Relaxed structures: amorphous Nb61Ta39 oxide

A learned potential made each cell by melting and quenching, and DFT then relaxed it at 0 K.

A cell of the glass, with its volume free (Nb17O70Ta11), relaxed in r2SCAN+rVV10:
98
Lattice="11.6148 0 0 0 11.6148 0 0 0 11.6148" pbc="T T T"
O 5.656 5.043 0.061
Ta 2.563 9.693 0.191
O 4.889 2.118 0.258
O 0.312 1.033 0.44
Ta 4.751 6.952 0.354
Ta 8.427 7.38 0.492
O 10.522 7.979 0.503
O 6.531 7.327 0.791
O 3.959 8.662 0.876
O 7.26 0.325 1.13
Nb 6.547 2.042 1.067
O 8.052 9.284 1.08
O 3.232 3.855 1.422
O 10.062 11.293 1.453
O 2.335 10.973 1.601
Nb 0.461 11.33 1.913
O 3.936 6.33 2.025
Nb 8.466 10.709 2.108
O 9.085 6.976 2.25
O 0.232 9.467 2.33
O 6.424 3.014 2.637
Nb 10.72 7.966 2.592
Ta 3.545 4.806 3.049
O 0.362 6.663 2.977
O 9.321 9.46 3.471
O 0.232 0.373 3.606
O 8.605 4.144 3.602
O 7.652 0.04 3.663
O 3.059 3.015 3.923
O 5.166 4.869 3.986
O 0.2 3.469 4.179
Ta 6.862 4.038 4.328
O 2.212 5.374 4.279
O 11.022 8.119 4.624
O 9.798 1.696 4.786
Nb 10.119 3.953 4.772
O 10.435 5.745 4.93
Nb 0.706 6.515 4.998
O 6.934 2.43 5.209
Ta 8.107 0.848 5.268
Nb 1.88 3.328 5.281
O 1.893 7.95 5.312
Nb 9.666 9.088 5.511
Nb 11.345 0.475 5.599
O 9.427 11.038 5.6
O 1.328 1.583 5.74
O 8.337 7.871 5.672
O 7.197 5.273 5.803
O 0.187 10.257 6.018
O 6.664 11.363 6.204
O 0.809 4.941 6.353
O 9.61 3.587 6.508
O 3.247 3.656 6.581
O 0.171 7.267 6.911
Ta 1.418 8.905 6.988
O 2.559 10.495 7.138
O 10.868 1.221 7.218
Nb 7.817 6.487 7.192
O 8.254 1.402 7.321
O 9.691 9.259 7.47
O 9.501 6.076 7.603
O 5.602 2.174 7.675
Nb 6.495 0.472 7.865
O 2.878 7.937 7.873
O 7.32 8.256 7.97
O 3.115 1.602 8.118
Ta 11.548 5.667 8.132
Ta 9.699 2.546 8.206
Nb 4.129 3.265 8.219
O 4.255 5.343 8.222
O 4.892 11.329 8.486
O 11.021 3.91 8.636
Ta 2.968 11.475 8.643
O 0.638 9.125 8.7
O 6.999 5.731 8.753
Nb 8.497 9.376 8.91
O 1.602 5.724 8.95
O 8.298 3.457 9.108
Nb 3.332 6.615 9.126
O 7.559 10.998 9.092
O 1.118 0.276 9.335
O 11.025 6.898 9.581
O 5.465 3.624 9.733
O 10.078 1.408 9.756
O 3.006 3.342 9.86
O 10.254 10.14 10.032
O 4.676 7.578 10.132
Ta 7.179 4.509 10.237
O 8.592 8.167 10.325
Nb 11.496 8.505 10.418
O 3.258 10.622 10.391
Nb 11.307 0.192 10.471
O 1.707 8.104 10.939
O 3.343 5.726 11.05
Nb 4.048 3.872 11.306
O 8.325 5.658 11.273
O 7.577 3 11.534
O 0.602 10.202 11.506

A cell of the glass, with its volume free (Nb17O70Ta11), relaxed in r2SCAN+rVV10:
98
Lattice="11.5039 0 0 0 11.5039 0 0 0 11.5039" pbc="T T T"
O 4.444 4.375 0.073
O 0.171 10.005 0.11
Nb 9.639 9.758 0.248
O 5.631 10.393 0.275
O 11.335 5.882 0.448
O 9.174 7.831 0.412
O 9.307 0.052 0.734
Ta 7.822 1.477 0.858
Nb 11.201 1.897 0.902
O 6.782 3.042 0.875
Nb 2.912 3.692 0.932
O 9.45 2.539 1.181
O 1.002 3.19 1.208
O 2.466 5.601 1.42
O 4.108 1.998 1.486
O 0.324 0.47 1.916
Nb 0.873 6.358 1.936
O 7.898 9.463 1.948
Nb 6.066 9.862 1.916
O 5.346 8.146 2.032
Nb 0.766 10.06 2.027
O 2.704 10.37 2.012
O 1.288 8.177 2.085
O 6.719 0.605 2.17
O 10.374 9.445 2.213
O 5.384 5.176 2.417
O 7.713 6.941 2.619
O 10.513 6.887 2.796
Ta 4.964 1.319 2.92
O 3.181 3.786 2.954
Ta 9.101 8.179 3.129
Nb 5.973 6.719 3.215
O 4.966 10.76 3.265
O 0.697 5.149 3.398
O 5.548 2.707 3.948
O 1.069 10.442 3.939
Ta 2.93 10.693 3.865
O 3.372 0.989 4.073
Ta 4.484 4.381 4.156
O 4.113 6.298 4.317
O 9.492 4.339 4.387
Nb 10.731 5.68 4.459
O 6.469 5.037 4.673
O 5.859 7.97 4.727
O 8.8 9.189 4.661
O 9.083 6.835 4.78
O 8.02 2.235 4.94
O 0.147 7.53 5.104
O 3.405 9.406 5.169
Nb 7.856 3.853 5.463
Nb 4.214 7.803 5.715
O 4.099 4.094 6.008
O 0.071 5.177 6.124
Nb 8.899 8.016 6.348
O 2.616 6.885 6.366
Ta 0.817 7.161 6.789
O 6.534 3.258 6.904
O 7.246 7.47 6.919
O 10.826 2.854 7.128
O 8.817 4.612 7.113
O 10.208 6.999 7.242
O 9.376 9.688 7.158
O 4.855 8.148 7.368
Nb 5.063 3.898 7.698
Ta 10.549 4.692 7.795
O 0.965 8.758 7.833
O 5.281 5.73 8.157
O 1.497 1.489 8.327
O 0.792 5.799 8.283
O 7.29 10.939 8.297
O 3.936 2.604 8.468
Ta 6.24 7.392 8.649
O 11.252 11.085 8.644
Nb 11.135 1.798 8.665
O 9.347 1.05 8.751
Ta 9.2 10.641 8.751
O 8.115 7.668 9.153
O 4.666 0.205 9.394
O 11.061 3.637 9.393
Nb 2.989 1.222 9.46
Ta 0.772 9.642 9.542
O 6.236 3.66 9.561
O 10.122 5.875 9.587
O 5.748 8.962 9.578
O 2.176 10.824 9.788
Ta 6.239 10.824 9.845
O 10.266 9.283 9.872
Nb 0.733 5.918 10.229
O 1.203 7.748 10.276
O 6.519 6.357 10.399
O 8.176 10.112 10.461
Nb 8.68 6.561 10.614
O 11.381 1.439 10.67
O 2.029 4.764 10.656
O 7.11 0.906 10.765
O 2.728 2.16 10.964
Nb 6.296 4.456 11.137
O 8.208 4.998 11.499
